Relaxed crystal structures

Mn(PO4)F (P-1), relaxed in r2SCAN+U:
{"group": "P-1", "cell": {"a": 5.014, "b": 5.062, "c": 7.039, "alpha": 109.58, "beta": 106.96, "gamma": 97.07}, "sites": [["Mn", "1a", 0, 0, 0], ["Mn", "1h", 0.5, 0.5, 0.5], ["P", "2i", 0.0598, 0.3805, 0.7364], ["O", "2i", 0.1459, 0.1658, 0.8395], ["O", "2i", 0.1617, 0.6906, 0.9087], ["O", "2i", 0.205, 0.3466, 0.5689], ["O", "2i", 0.2688, 0.7052, 0.3782], ["F", "2i", 0.3537, 0.1829, 0.2323]]}

CaMnO2 (R-3m), relaxed in r2SCAN+U:
{"group": "R-3m", "cell": {"a": 3.277, "c": 15.837}, "sites": [["Mn", "3a", 0, 0, 0], ["Ca", "3b", 0, 0, 0.5], ["O", "6c", 0, 0, 0.2543]]}

SrCaMn2O4 (R-3m), relaxed in r2SCAN+U:
{"group": "R-3m", "cell": {"a": 3.345, "c": 32.263}, "sites": [["Ca", "3a", 0, 0, 0], ["Sr", "3b", 0, 0, 0.5], ["Mn", "6c", 0, 0, 0.2527], ["O", "6c", 0, 0, 0.1186], ["O", "6c", 0, 0, 0.3758]]}

Ca4Mn3O7 (R-3m), relaxed in r2SCAN+U:
{"group": "R-3m", "cell": {"a": 3.299, "c": 55.697}, "sites": [["Mn", "3a", 0, 0, 0], ["Mn", "6c", 0, 0, 0.4276], ["Ca", "6c", 0, 0, 0.1414], ["Ca", "6c", 0, 0, 0.2862], ["O", "6c", 0, 0, 0.072], ["O", "6c", 0, 0, 0.2167], ["O", "6c", 0, 0, 0.3557], ["O", "3b", 0, 0, 0.5]]}
